Relaxed structures: I-42d SiO2(110) on Pca21 HfO2(100)

1 cell of SiO2(110) on 1 of HfO2(100), with [1-1-1] along [010]; the film is strained by +2.9% and −2.6% in the plane and +0.5% along its normal. The learned potential PET-MAD placed the film on the substrate, for up to three pairs of terminations. DFT then relaxed up to 6 Å on each side of the interface, with the rest of the substrate held and the rest of the film rigid, and the same atoms of each slab alone.

The strained slab of I-42d SiO2(110) alone (22 O and 11 Si atoms), relaxed in r2SCAN+rVV10:
33
Lattice="5.0147 0 0 0 5.0371 0 0 0 32" pbc="T T F"
O 0.023 3.648 6.673
Si 1.274 3.905 7.48
O 2.03 0.258 7.758
O 1.999 2.826 8.428
Si 1.798 1.315 8.956
O 0.311 1.023 9.512
O 2.811 1.105 10.191
Si 4.313 1.317 10.727
O 4.589 2.822 11.243
O 4.54 0.306 11.963
Si 4.3 3.831 12.469
O 2.784 3.575 12.96
O 0.277 3.578 13.716
Si 1.793 3.831 14.207
O 2.067 0.3 14.717
O 2.061 2.819 15.434
Si 1.792 1.312 15.943
O 0.277 1.057 16.433
O 2.784 1.059 17.19
Si 4.3 1.312 17.681
O 4.574 2.818 18.191
O 4.568 0.3 18.907
Si 4.3 3.831 19.416
O 2.784 3.575 19.907
O 0.273 3.563 20.667
Si 1.79 3.816 21.155
O 2.032 0.276 21.7
O 2.092 2.796 22.369
Si 1.801 1.304 22.915
O 0.281 1.111 23.426
O 2.837 1.078 24.137
Si 4.249 1.781 24.452
O 4.553 2.919 25.394
